Relaxed point defects in MgSc8S14Se2H6 (C2)

Each is one defect in a periodic cell, named by the atoms that it adds and removes. Nearby atoms may have rearranged, and its site needn't be the most stable one. Unless it was free, the lattice is the bulk crystal's, which may come from another functional.

One S vacancy (H12Mg2S27Sc16Se4, charge +2), loosely relaxed in r2SCAN:
61
Lattice="0 10.5951 0 10.9872 0 -0.029 -0.1439 0 -10.9883" pbc="T T T"
Mg 10.81 0.328 -10.999
S 6.406 9.607 -9.889
S 4.108 1.434 -9.797
S 1.081 4.225 -9.783
S 9.632 6.693 -9.807
Sc 9.546 4.078 -9.747
S 3.852 6.842 -9.713
Sc 3.903 9.415 -9.683
Sc 6.78 1.501 -9.489
S 9.343 1.539 -9.472
Se 6.806 4.167 -9.504
Sc 1.257 6.734 -9.528
Se 1.263 9.427 -9.512
H 3.21 2.332 -9.346
H 8.919 7.591 -9.111
H 1.925 2.177 -7.33
Sc 3.92 6.59 -7.264
H 7.115 7.698 -7.217
S 9.302 4.02 -7.052
S 3.849 9.218 -7.06
S 6.86 1.5 -6.976
S 1.477 6.793 -7.025
Sc 9.373 1.361 -6.904
Sc 6.657 4.003 -6.798
Sc 1.167 9.297 -6.772
S 1.092 1.355 -6.663
S 4.117 4.196 -6.719
S 9.652 9.48 -6.68
S 6.451 6.723 -6.57
H 4.807 10.063 -6.612
H 9.996 4.853 -6.252
H 0.87 4.596 -4.921
H 6.508 10.075 -4.882
S 9.796 1.351 -4.276
Sc 4.202 3.75 -4.267
S 6.663 4.202 -4.258
Sc 9.77 9.281 -4.161
S 1.295 9.392 -4.225
Sc 7.233 6.6 -4.098
Sc 1.477 1.282 -4.048
S 4.013 1.341 -3.99
S 1.583 3.965 -3.98
S 9.634 6.733 -4.019
S 7.064 9.235 -3.992
H 9.236 2.223 -3.41
H 3.371 9.157 -2.274
H 1.683 7.485 -2.19
H 7.234 2.31 -2.075
Se 3.982 4.184 -1.614
S 6.967 6.862 -1.586
S 1.484 1.523 -1.479
Sc 4.046 1.548 -1.479
Sc 9.551 6.663 -1.486
Se 9.546 9.379 -1.453
Sc 6.914 9.421 -1.361
Sc 1.22 4.078 -1.296
S 9.693 4.152 -1.274
S 4.246 9.51 -1.316
S 6.694 1.439 -1.211
S 1.176 6.687 -1.228
Mg 5.541 5.513 -0.123

One Se vacancy (H12Mg2S28Sc16Se3, charge +2), loosely relaxed in r2SCAN:
61
Lattice="0 10.5951 0 10.9872 0 -0.029 -0.1439 0 -10.9883" pbc="T T T"
Mg 5.357 5.564 -10.977
S 4.219 1.381 -9.829
S 9.786 6.665 -9.814
Sc 4.399 9.402 -9.766
S 6.784 9.555 -9.82
Sc 9.58 4.028 -9.671
S 9.427 1.492 -9.562
S 1.169 4.02 -9.639
Sc 6.876 1.51 -9.495
Se 6.878 4.167 -9.504
S 3.883 6.911 -9.516
Sc 1.39 6.398 -9.441
H 3.532 2.189 -9
H 9.114 7.459 -8.965
H 1.817 2.15 -7.437
H 7.481 7.556 -7.26
S 3.668 9.417 -7.218
Sc 9.401 1.3 -6.964
S 6.911 1.51 -7.004
S 9.349 3.961 -7.027
S 1.408 6.889 -7.019
Sc 3.925 6.723 -6.915
Sc 6.677 4.023 -6.786
S 1.063 1.359 -6.655
S 4.162 4.269 -6.703
S 6.603 6.699 -6.69
S 9.651 9.422 -6.741
H 4.32 10.422 -6.583
Sc 1.129 9.33 -6.507
H 10.204 4.756 -6.354
H 6.193 10.07 -4.751
H 0.685 4.917 -4.494
S 4.275 6.7 -4.29
S 9.682 1.419 -4.206
Sc 4.202 4.026 -4.169
S 6.732 4.104 -4.237
Sc 9.578 9.289 -4.173
Sc 6.949 6.583 -4.068
S 1.129 9.538 -4.111
Sc 1.435 1.452 -4.008
S 3.92 1.516 -4.018
H 8.762 2.394 -4.007
S 9.462 6.775 -4.011
S 6.96 9.264 -3.993
S 1.528 4.07 -3.87
H 3.764 7.614 -3.434
H 7.047 2.389 -2.21
H 2.062 7.376 -1.819
Sc 4.026 1.374 -1.515
S 1.434 1.479 -1.452
Sc 9.525 6.713 -1.529
S 6.98 6.82 -1.495
Se 9.542 9.404 -1.466
Se 4.054 4.067 -1.443
Sc 6.839 9.385 -1.367
S 6.798 1.453 -1.275
Sc 1.369 4.01 -1.21
S 9.787 4.047 -1.236
S 4.285 9.465 -1.23
Mg 9.933 1.386 -1.075
S 1.201 6.654 -1.076

One Sc vacancy (H12Mg2S28Sc15Se4, charge -3), loosely relaxed in r2SCAN:
61
Lattice="0 10.5951 0 10.9872 0 -0.029 -0.1439 0 -10.9883" pbc="T T T"
Mg -0.118 0.215 -10.96
S 4.222 1.439 -9.815
S 9.748 6.762 -9.804
Sc 4.168 9.405 -9.759
S 6.654 9.578 -9.846
Sc 9.611 4.154 -9.721
S 1.154 4.221 -9.645
Sc 6.876 1.473 -9.549
S 9.455 1.577 -9.53
Se 6.887 4.138 -9.542
S 3.966 6.844 -9.513
Se 1.425 9.455 -9.481
Sc 1.404 6.748 -9.43
H 3.552 2.282 -9.009
H 9.109 7.553 -8.918
H 6.702 6.938 -8.117
H 1.782 2.376 -7.364
S 6.917 1.496 -7.068
S 3.898 9.324 -7.073
S 9.312 4.02 -7.044
S 1.454 6.859 -6.959
Sc 9.396 1.345 -6.949
Sc 4.003 6.614 -6.869
S 4.078 4.12 -6.77
S 6.606 6.69 -6.799
S 9.697 9.48 -6.806
S 1.092 1.46 -6.659
Sc 6.613 4.051 -6.725
Sc 1.219 9.364 -6.748
H 4.765 9.973 -6.277
H 10.05 4.788 -6.225
H 6.829 0.107 -4.301
S 9.659 1.415 -4.33
S 6.648 4.038 -4.301
S 4.024 6.749 -4.285
H 2.696 6.88 -4.255
S 1.151 9.625 -4.251
Sc 4.236 4.121 -4.212
H 0.476 5.043 -4.16
Sc 9.59 9.203 -4.24
S 6.954 9.389 -4.061
Sc 1.344 1.481 -4.003
S 3.818 1.588 -4.011
S 9.78 6.801 -4.022
H 8.778 2.35 -3.924
S 1.439 4.112 -3.848
H 7.15 2.36 -2.123
H 2.13 7.467 -1.815
Sc 9.501 6.751 -1.62
Sc 4.031 1.436 -1.538
S 7.007 6.876 -1.497
Se 9.532 9.44 -1.508
S 1.455 1.564 -1.416
Se 4.045 4.129 -1.44
Sc 6.8 9.327 -1.432
S 6.674 1.432 -1.279
S 4.241 9.531 -1.262
Sc 1.349 4.125 -1.178
S 9.817 4.245 -1.214
S 1.238 6.743 -1.108
Mg 5.591 5.602 -0.061

One Sc vacancy (H12Mg2S28Sc15Se4, charge -2, atomic moments summing to 0.6 μB), loosely relaxed in r2SCAN:
61
Lattice="0 10.5951 0 10.9872 0 -0.029 -0.1439 0 -10.9883" pbc="T T T"
Mg -0.115 0.216 -10.958
S 4.214 1.431 -9.821
S 9.741 6.756 -9.79
Sc 4.162 9.399 -9.754
S 6.655 9.564 -9.83
Sc 9.606 4.143 -9.73
S 1.147 4.217 -9.657
Se 6.88 4.142 -9.558
Sc 6.863 1.459 -9.546
S 9.445 1.573 -9.536
S 3.967 6.843 -9.507
Se 1.418 9.439 -9.481
Sc 1.407 6.739 -9.439
H 3.546 2.283 -9.015
H 9.09 7.56 -8.917
H 6.732 6.946 -8.105
H 1.795 2.349 -7.339
S 9.313 4.023 -7.063
S 3.888 9.327 -7.065
Sc 9.391 1.354 -6.968
S 6.908 1.519 -7.049
S 1.459 6.843 -6.96
Sc 4.021 6.63 -6.863
S 4.093 4.128 -6.76
Sc 6.619 4.069 -6.796
S 6.634 6.706 -6.786
Sc 1.209 9.338 -6.759
S 9.677 9.491 -6.786
S 1.083 1.43 -6.654
H 10.054 4.804 -6.256
H 4.748 9.977 -6.257
H 6.829 0.146 -4.263
S 9.683 1.43 -4.337
S 6.709 4.072 -4.317
H 0.531 4.932 -4.283
S 4.075 6.768 -4.274
Sc 4.234 4.145 -4.216
H 2.73 6.866 -4.234
Sc 9.548 9.306 -4.239
S 1.129 9.552 -4.232
S 6.934 9.415 -4.051
Sc 1.374 1.431 -4.011
S 3.858 1.599 -4.023
S 9.632 6.798 -4.041
S 1.485 4.069 -3.86
H 8.808 2.345 -3.849
H 7.209 2.368 -2.065
H 2.106 7.489 -1.824
Sc 4.032 1.436 -1.532
Se 4.043 4.134 -1.459
Sc 9.464 6.771 -1.535
S 7.001 6.874 -1.52
Se 9.515 9.454 -1.508
S 1.454 1.554 -1.435
Sc 6.783 9.337 -1.415
S 6.676 1.427 -1.259
S 4.237 9.535 -1.261
Sc 1.349 4.115 -1.178
S 9.809 4.268 -1.231
S 1.22 6.735 -1.146
Mg 5.574 5.607 -0.067

One interstitial S atom (H12Mg2S29Sc16Se4, charge -2), loosely relaxed in r2SCAN:
63
Lattice="0 10.5951 0 10.9872 0 -0.029 -0.1439 0 -10.9883" pbc="T T T"
Mg 5.413 5.59 -10.918
S 1.219 4.162 -9.851
Sc 1.477 6.729 -9.898
S 9.767 6.711 -9.891
S 4.188 1.452 -9.779
Sc 9.709 4.105 -9.8
Sc 4.047 9.421 -9.695
S 6.57 9.588 -9.668
Sc 6.86 1.503 -9.47
S 9.432 1.547 -9.535
Se 6.934 4.167 -9.476
Se 1.347 9.437 -9.518
S 4.008 6.89 -9.391
H 3.357 2.376 -9.265
H 9.255 7.56 -8.987
H 1.508 2.153 -7.694
S 1.238 6.629 -7.469
S 9.401 4.027 -7.101
H 7.352 7.578 -7.149
Sc 9.434 1.333 -6.95
S 6.926 1.55 -6.983
S 3.692 9.288 -6.97
Sc 6.703 4.06 -6.759
S 9.48 9.421 -6.766
S 1.099 1.307 -6.729
Sc 3.644 6.67 -6.662
Sc 1.007 9.093 -6.736
S 4.189 4.225 -6.633
S 6.507 6.705 -6.565
H 10.264 4.656 -6.291
H 4.116 10.125 -6.007
S 1.645 7.223 -4.945
H 1.414 5.838 -4.755
H 5.996 10.046 -4.499
S 9.632 1.557 -4.332
S 0.931 9.913 -4.274
S 6.832 4.078 -4.227
Sc 9.498 9.485 -4.2
Sc 1.452 1.688 -4.086
H 8.64 2.453 -4.11
Sc 4.239 3.958 -4.104
S 4.504 6.601 -4.086
S 3.978 1.457 -4.001
S 1.607 4.129 -3.996
Sc 7.062 6.561 -3.959
S 9.473 6.948 -4.028
S 6.899 9.29 -3.848
H 1.854 7.472 -3.645
H 3.841 7.161 -3.063
H 7.409 2.186 -1.994
Sc 4.02 1.398 -1.485
S 1.472 1.599 -1.515
Sc 9.739 6.776 -1.53
Se 9.477 9.487 -1.471
Se 4.113 4.089 -1.405
Sc 1.326 4.219 -1.402
S 1.297 6.754 -1.41
S 7.061 6.828 -1.406
S 9.765 4.246 -1.296
S 6.686 1.405 -1.172
Sc 6.793 9.366 -1.171
S 4.257 9.482 -1.205
Mg 0.06 0.282 -0.033

One interstitial S atom (H12Mg2S29Sc16Se4, charge -1, atomic moments summing to 0.7 μB), loosely relaxed in r2SCAN:
63
Lattice="0 10.5951 0 10.9872 0 -0.029 -0.1439 0 -10.9883" pbc="T T T"
Mg 5.397 5.598 -10.92
S 9.734 6.741 -9.894
Sc 1.425 6.796 -9.911
S 4.197 1.439 -9.776
Sc 9.646 4.126 -9.789
S 1.174 4.239 -9.781
Sc 4.082 9.416 -9.687
S 6.596 9.555 -9.667
Sc 6.853 1.482 -9.465
S 9.425 1.566 -9.534
Se 6.901 4.165 -9.474
Se 1.351 9.479 -9.546
S 3.965 6.883 -9.385
H 3.425 2.349 -9.148
H 9.113 7.625 -9.086
H 1.53 2.188 -7.72
S 1.213 6.653 -7.422
H 7.271 7.59 -7.251
S 9.372 4.026 -7.091
Sc 9.417 1.346 -6.961
S 6.914 1.54 -6.974
S 3.702 9.288 -6.969
Sc 1.01 9.211 -6.851
S 1.098 1.345 -6.757
Sc 6.684 4.048 -6.764
S 9.504 9.429 -6.788
Sc 3.722 6.665 -6.687
S 4.154 4.227 -6.617
S 6.5 6.704 -6.587
H 10.217 4.66 -6.258
H 4.147 10.133 -6.015
S 1.702 7.167 -4.937
H 1.364 5.807 -4.788
H 6.052 10.041 -4.546
S 9.701 1.531 -4.343
S 1.002 9.842 -4.311
S 6.821 4.093 -4.237
Sc 9.525 9.465 -4.222
Sc 1.473 1.67 -4.097
Sc 4.25 3.938 -4.074
S 4.512 6.586 -4.051
S 3.994 1.439 -3.998
H 8.74 2.434 -4.013
Sc 7.076 6.566 -3.983
S 9.51 6.929 -4.038
S 1.608 4.109 -3.934
S 6.93 9.287 -3.86
H 1.768 7.404 -3.581
H 3.889 7.233 -3.047
H 7.425 2.183 -1.96
Sc 4.021 1.385 -1.483
S 1.473 1.586 -1.507
Sc 9.712 6.762 -1.531
Se 9.49 9.476 -1.499
Se 4.099 4.075 -1.374
Sc 1.336 4.191 -1.366
S 1.294 6.746 -1.412
S 7.058 6.815 -1.423
S 9.768 4.231 -1.283
S 6.684 1.392 -1.162
Sc 6.804 9.358 -1.178
S 4.271 9.474 -1.193
Mg 0.021 0.305 -0.048

One interstitial Se atom (H12Mg2S28Sc16Se5, charge -2), loosely relaxed in r2SCAN:
63
Lattice="0 10.5951 0 10.9872 0 -0.029 -0.1439 0 -10.9883" pbc="T T T"
Mg 5.312 5.508 -10.941
S 3.961 1.323 -10.02
S 9.589 6.7 -9.821
Sc 3.918 9.322 -9.815
Sc 9.442 4.043 -9.73
S 0.992 4.205 -9.723
S 6.445 9.521 -9.712
S 9.305 1.516 -9.636
Se 1.228 9.383 -9.583
S 3.82 6.794 -9.499
H 2.969 1.958 -9.37
Se 6.749 4.111 -9.413
Sc 1.248 6.705 -9.443
Sc 6.603 1.428 -9.196
H 8.93 7.612 -9.08
H 3.501 2.152 -7.406
Sc 9.9 1.372 -7.129
Se 4.931 1.813 -7.096
S 9.427 4.035 -7.054
H 7.56 7.498 -7.088
S 3.798 9.377 -7.127
S 1.377 6.847 -6.962
H 4.516 0.051 -6.869
Sc 3.88 6.913 -6.904
S 7.535 1.541 -6.808
H 10.358 4.992 -6.833
Sc 1.2 9.397 -6.785
S 9.68 9.433 -6.829
S 1.351 1.359 -6.731
Sc 6.595 3.908 -6.658
S 6.593 6.659 -6.658
S 4.103 4.585 -6.447
H 6.059 9.946 -4.721
H 0.713 4.916 -4.612
S 9.806 1.362 -4.397
Sc 9.648 9.312 -4.316
Sc 1.404 1.366 -4.22
S 4.203 6.824 -4.179
S 1.158 9.459 -4.23
S 6.669 4.139 -4.112
S 3.894 1.617 -4.002
Sc 4.134 4.147 -4.01
Sc 6.868 6.626 -4.047
S 9.371 6.8 -4.037
H 8.945 2.278 -3.915
S 1.447 4.048 -3.892
S 6.959 9.321 -3.939
H 3.967 7.757 -3.222
H 7.226 2.196 -1.951
H 1.812 7.485 -1.995
Sc 3.907 1.362 -1.583
S 1.353 1.527 -1.553
Se 9.395 9.41 -1.55
Sc 9.438 6.727 -1.539
S 6.871 6.834 -1.452
Se 3.893 4.101 -1.352
S 4.175 9.417 -1.36
S 9.632 4.221 -1.266
Sc 1.158 4.063 -1.236
S 1.094 6.691 -1.179
Sc 6.698 9.413 -1.228
S 6.55 1.418 -1.085
Mg 10.9 0.242 -0.108

One interstitial Se atom (H12Mg2S28Sc16Se5, charge -1, atomic moments summing to 0.7 μB), loosely relaxed in r2SCAN:
63
Lattice="0 10.5951 0 10.9872 0 -0.029 -0.1439 0 -10.9883" pbc="T T T"
Mg 5.323 5.542 -10.958
S 3.983 1.344 -10.015
S 9.594 6.716 -9.866
Sc 9.434 4.079 -9.777
Sc 3.943 9.339 -9.832
S 0.985 4.22 -9.713
S 6.467 9.507 -9.701
S 9.301 1.533 -9.637
Sc 1.251 6.724 -9.459
S 3.817 6.809 -9.5
Se 1.25 9.404 -9.54
H 3.07 2.105 -9.397
Se 6.764 4.125 -9.447
Sc 6.632 1.427 -9.255
H 8.834 7.626 -9.234
H 7.416 7.479 -7.307
Sc 9.794 1.441 -7.16
Se 5.038 1.797 -7.19
H 2.566 1.851 -7.181
S 9.383 4.066 -7.093
S 3.781 9.338 -7.128
S 1.353 6.825 -6.965
Sc 3.87 6.82 -6.901
H 10.334 4.971 -6.793
Sc 1.193 9.32 -6.765
S 9.711 9.531 -6.808
S 1.389 1.395 -6.664
S 7.431 1.524 -6.709
Sc 6.552 3.945 -6.702
S 6.545 6.666 -6.681
H 4.509 10.43 -6.692
S 3.999 4.476 -6.49
H 6.123 10.071 -4.665
H 0.657 4.823 -4.591
S 9.876 1.406 -4.429
Sc 9.661 9.337 -4.278
S 6.662 4.179 -4.163
S 4.215 6.823 -4.204
S 1.185 9.452 -4.224
Sc 6.885 6.653 -4.068
S 9.389 6.827 -4.074
Sc 1.462 1.341 -4.041
S 3.937 1.606 -4.021
Sc 4.142 4.153 -4.036
S 1.462 4.024 -3.867
S 6.987 9.342 -3.932
H 9.151 2.374 -3.848
H 3.946 7.775 -3.289
H 1.847 7.466 -2.023
H 7.382 2.217 -1.852
Sc 4.009 1.395 -1.584
Sc 9.471 6.708 -1.574
S 1.425 1.518 -1.483
S 6.905 6.836 -1.476
Se 9.444 9.406 -1.54
Se 3.927 4.111 -1.37
S 4.224 9.447 -1.362
S 9.665 4.196 -1.31
Sc 1.197 4.071 -1.224
S 1.124 6.696 -1.186
Sc 6.749 9.405 -1.223
S 6.623 1.419 -1.078
Mg 10.922 0.232 -0.079

One interstitial Mg atom (H12Mg3S28Sc16Se4, charge +2), loosely relaxed in r2SCAN:
63
Lattice="0 10.5951 0 10.9872 0 -0.029 -0.1439 0 -10.9883" pbc="T T T"
Mg 5.335 5.554 -10.974
S 9.665 6.756 -9.873
S 4.165 1.453 -9.842
Sc 9.56 4.139 -9.797
Sc 4.007 9.453 -9.76
S 1.092 4.22 -9.739
S 6.612 9.5 -9.658
Sc 6.817 1.485 -9.583
S 9.38 1.582 -9.548
Se 6.823 4.139 -9.473
Sc 1.322 6.726 -9.524
S 3.907 6.898 -9.479
Se 1.323 9.441 -9.548
H 8.988 7.679 -9.174
H 3.51 2.323 -9.054
H 1.547 2.21 -7.7
H 7.655 6.521 -7.579
S 9.236 4.055 -7.085
Mg 6.839 9.425 -7.103
S 6.856 1.396 -7.015
Sc 9.414 1.419 -6.987
Sc 3.801 6.598 -6.952
S 1.338 6.802 -6.997
S 4.112 9.311 -7.014
Sc 1.014 9.279 -6.9
S 1.086 1.349 -6.77
Sc 6.568 3.956 -6.761
S 9.435 9.471 -6.816
S 4.089 4.149 -6.727
S 6.65 6.833 -6.74
H 9.958 4.699 -6.153
H 3.958 10.252 -6.057
H 0.9 4.889 -4.808
S 9.729 1.467 -4.371
S 4.324 6.677 -4.389
S 1.117 9.56 -4.401
S 6.718 4.116 -4.268
Sc 4.18 3.987 -4.181
Sc 9.613 9.406 -4.194
H 5.927 10.262 -4.19
Sc 1.431 1.433 -4.115
S 3.947 1.472 -4.057
S 9.399 6.901 -4.085
S 1.532 4.062 -3.958
Sc 6.944 6.577 -4.032
S 6.906 9.329 -4.05
H 8.906 2.37 -3.804
H 3.738 7.657 -3.674
H 1.981 7.56 -1.936
H 7.558 2.229 -1.819
S 1.451 1.565 -1.554
Sc 9.546 6.747 -1.573
Sc 4.011 1.456 -1.538
Se 4.01 4.132 -1.489
S 6.961 6.818 -1.487
Se 9.5 9.452 -1.508
Sc 1.283 4.121 -1.265
S 9.745 4.243 -1.303
Sc 6.831 9.352 -1.255
S 6.684 1.384 -1.241
S 1.201 6.738 -1.213
S 4.309 9.535 -1.246
Mg 0.003 0.315 -0.035

One interstitial Mg atom (H12Mg3S28Sc16Se4, charge +1, atomic moments summing to 0.6 μB), loosely relaxed in r2SCAN:
63
Lattice="0 10.5951 0 10.9872 0 -0.029 -0.1439 0 -10.9883" pbc="T T T"
Mg 5.323 5.555 -10.987
S 9.672 6.762 -9.866
S 4.187 1.467 -9.849
Sc 9.569 4.137 -9.784
Sc 4.021 9.474 -9.771
S 1.107 4.233 -9.741
S 6.623 9.52 -9.68
Sc 6.841 1.519 -9.576
S 9.406 1.585 -9.569
Se 6.832 4.181 -9.466
Sc 1.326 6.741 -9.515
S 3.913 6.906 -9.483
Se 1.339 9.458 -9.532
H 3.441 2.311 -9.106
H 8.969 7.645 -9.138
H 1.719 2.179 -7.637
H 7.58 6.418 -7.546
S 9.227 4.089 -7.086
Mg 6.858 9.438 -7.148
S 6.842 1.369 -6.998
Sc 9.429 1.47 -6.99
Sc 3.811 6.602 -6.95
S 1.345 6.823 -6.993
S 4.16 9.311 -7.022
Sc 0.993 9.314 -6.878
S 1.074 1.377 -6.76
Sc 6.581 3.899 -6.765
S 9.429 9.481 -6.819
S 4.096 4.144 -6.744
S 6.616 6.879 -6.721
H 9.969 4.747 -6.172
H 3.949 10.238 -6.059
H 0.865 4.845 -4.806
S 9.742 1.469 -4.379
S 4.305 6.673 -4.377
S 1.148 9.503 -4.371
S 6.711 4.125 -4.271
H 5.937 10.239 -4.293
Sc 4.173 3.974 -4.2
Sc 9.632 9.416 -4.209
Sc 1.419 1.398 -4.119
S 3.952 1.457 -4.071
S 9.394 6.894 -4.078
S 1.529 4.044 -3.956
Sc 6.934 6.589 -4.034
S 6.913 9.338 -4.007
H 3.667 7.613 -3.663
H 9.002 2.329 -3.646
H 7.5 2.222 -1.929
H 1.953 7.587 -1.929
Sc 9.532 6.755 -1.566
Sc 4.009 1.438 -1.545
S 1.446 1.56 -1.547
Se 4.004 4.127 -1.503
S 6.951 6.833 -1.485
Se 9.494 9.458 -1.518
Sc 1.28 4.121 -1.269
S 9.74 4.247 -1.302
Sc 6.81 9.388 -1.271
S 4.281 9.51 -1.264
S 6.678 1.416 -1.227
S 1.191 6.746 -1.205
Mg 0.007 0.302 -0.035

One interstitial Sc atom (H12Mg2S28Sc17Se4, charge +3), loosely relaxed in r2SCAN:
63
Lattice="0 10.5951 0 10.9872 0 -0.029 -0.1439 0 -10.9883" pbc="T T T"
Mg 5.356 5.557 -10.958
S 9.709 6.769 -9.861
S 4.208 1.475 -9.791
Sc 9.622 4.161 -9.782
S 1.141 4.224 -9.734
Sc 4.007 9.476 -9.688
Sc 6.853 1.54 -9.588
S 9.414 1.599 -9.524
Sc 1.366 6.722 -9.523
S 3.949 6.919 -9.459
Se 1.351 9.448 -9.51
S 6.675 9.499 -9.532
Se 6.87 4.165 -9.441
H 9.058 7.668 -9.106
H 3.661 2.359 -8.935
H 1.559 2.147 -7.718
H 7.618 6.457 -7.611
S 9.256 4.082 -7.052
S 6.896 1.411 -6.991
Sc 9.497 1.476 -6.974
S 1.366 6.801 -6.987
S 4.203 9.311 -6.968
Sc 6.88 9.495 -6.984
Sc 3.823 6.561 -6.941
Sc 1.001 9.254 -6.877
S 1.135 1.315 -6.753
S 9.431 9.484 -6.819
Sc 6.592 3.978 -6.727
S 4.121 4.115 -6.727
S 6.653 6.824 -6.732
H 9.949 4.656 -6.051
H 3.942 10.242 -6.024
H 0.925 4.875 -4.813
S 9.747 1.465 -4.362
S 4.336 6.655 -4.377
S 1.119 9.555 -4.392
S 6.909 9.33 -4.297
Sc 4.191 3.974 -4.17
S 6.735 4.119 -4.25
Sc 1.457 1.434 -4.081
S 9.408 6.907 -4.076
Sc 9.626 9.408 -4.147
S 3.971 1.455 -4.017
S 1.55 4.055 -3.952
Sc 6.955 6.572 -3.994
H 5.964 10.27 -4.031
H 8.896 2.363 -3.821
H 3.673 7.609 -3.701
H 1.984 7.574 -1.955
H 7.706 2.173 -1.689
Sc 9.573 6.751 -1.562
Sc 4.036 1.489 -1.497
S 1.484 1.572 -1.531
Se 4.037 4.145 -1.48
S 6.978 6.852 -1.464
Se 9.505 9.471 -1.488
Sc 1.308 4.136 -1.261
S 9.766 4.254 -1.281
S 6.737 1.357 -1.226
S 1.221 6.754 -1.208
S 4.392 9.573 -1.165
Sc 6.88 9.347 -1.081
Mg 0.038 0.327 -0.014

One interstitial Sc atom (H12Mg2S28Sc17Se4, charge +2, atomic moments summing to 0.6 μB), loosely relaxed in r2SCAN:
63
Lattice="0 10.5951 0 10.9872 0 -0.029 -0.1439 0 -10.9883" pbc="T T T"
Mg 5.353 5.561 -10.973
S 4.213 1.472 -9.796
Sc 9.601 4.14 -9.755
S 9.697 6.76 -9.847
S 1.133 4.23 -9.727
Sc 4.021 9.475 -9.694
S 6.68 9.49 -9.555
Sc 6.859 1.531 -9.546
S 9.415 1.583 -9.542
Se 6.856 4.175 -9.456
Sc 1.355 6.732 -9.501
S 3.941 6.912 -9.469
Se 1.36 9.454 -9.511
H 9.022 7.65 -9.1
H 3.602 2.342 -8.97
H 1.676 2.176 -7.649
H 7.591 6.406 -7.603
S 6.837 1.411 -6.962
Sc 9.445 1.455 -6.974
S 9.268 4.064 -7.05
S 1.381 6.824 -6.979
S 4.216 9.314 -6.981
Sc 6.916 9.506 -6.988
Sc 3.842 6.57 -6.945
Sc 1.004 9.301 -6.864
S 9.46 9.444 -6.811
S 1.098 1.356 -6.75
Sc 6.623 3.952 -6.749
S 4.124 4.123 -6.73
S 6.65 6.833 -6.735
H 9.995 4.748 -6.147
H 3.926 10.262 -6.06
H 0.913 4.855 -4.808
S 9.751 1.454 -4.358
S 4.335 6.661 -4.375
S 1.148 9.53 -4.365
S 6.925 9.336 -4.275
Sc 4.199 3.973 -4.186
S 6.737 4.124 -4.249
Sc 9.645 9.41 -4.16
Sc 1.45 1.415 -4.095
S 9.411 6.899 -4.067
H 5.978 10.285 -4.053
S 3.973 1.455 -4.023
Sc 6.956 6.576 -4.012
S 1.553 4.047 -3.945
H 8.953 2.342 -3.736
H 3.674 7.61 -3.69
H 1.97 7.573 -1.94
H 7.663 2.189 -1.751
Sc 9.557 6.748 -1.553
Sc 4.04 1.476 -1.502
S 1.483 1.568 -1.53
Se 4.029 4.139 -1.485
S 6.969 6.862 -1.474
Se 9.509 9.465 -1.491
S 9.759 4.25 -1.271
S 6.734 1.383 -1.197
Sc 1.299 4.13 -1.25
S 1.21 6.75 -1.194
S 4.377 9.556 -1.183
Sc 6.874 9.373 -1.097
Mg 0.038 0.319 -0.014

One interstitial H atom (H13Mg2S28Sc16Se4, charge +1), loosely relaxed in r2SCAN:
63
Lattice="0 10.5951 0 10.9872 0 -0.029 -0.1439 0 -10.9883" pbc="T T T"
S 4.155 1.482 -9.796
Sc 9.615 4.115 -9.756
S 9.702 6.722 -9.816
S 1.147 4.18 -9.745
S 6.589 9.578 -9.738
S 9.365 1.553 -9.559
Sc 3.918 9.462 -9.648
Sc 6.804 1.629 -9.525
Se 6.87 4.234 -9.521
Sc 1.346 6.681 -9.484
S 3.915 6.913 -9.493
Se 1.288 9.405 -9.538
H 3.637 2.391 -8.949
H 9.175 7.52 -8.88
H 7.512 9.244 -8.82
H 1.696 2.2 -7.583
H 7.519 7.541 -7.187
S 9.354 4.01 -7.088
Sc 9.383 1.343 -6.984
S 6.886 1.534 -7.037
S 1.4 6.791 -6.981
S 3.795 9.347 -7.018
Sc 3.895 6.678 -6.925
Sc 6.701 4.046 -6.779
S 4.183 4.216 -6.751
Sc 1.117 9.295 -6.822
S 9.563 9.436 -6.812
S 1.069 1.372 -6.728
S 6.604 6.703 -6.668
H 10.155 4.785 -6.339
H 4.44 10.23 -6.238
H 0.807 4.865 -4.725
H 6.178 10.226 -4.571
S 9.749 1.398 -4.366
S 4.257 6.693 -4.316
Sc 9.655 9.331 -4.253
S 1.171 9.513 -4.305
Sc 4.198 4.024 -4.224
S 6.72 4.162 -4.249
Sc 1.459 1.393 -4.093
Sc 6.928 6.628 -4.055
S 3.962 1.512 -4.028
S 1.532 4.037 -3.953
S 9.419 6.83 -4.046
S 6.991 9.326 -3.987
H 8.912 2.265 -3.764
H 3.498 7.526 -3.587
H 1.92 7.592 -1.917
H 7.54 2.367 -1.794
Sc 9.529 6.752 -1.55
Sc 4.051 1.534 -1.519
S 1.482 1.567 -1.526
Se 4.015 4.186 -1.496
S 6.96 6.898 -1.488
Se 9.541 9.448 -1.513
Sc 6.888 9.441 -1.389
Sc 1.291 4.121 -1.271
S 9.757 4.253 -1.272
S 6.71 1.472 -1.23
S 1.182 6.736 -1.188
S 4.393 9.638 -1.123
Mg 0.021 0.323 -0.03
Mg 5.488 5.614 -0.014
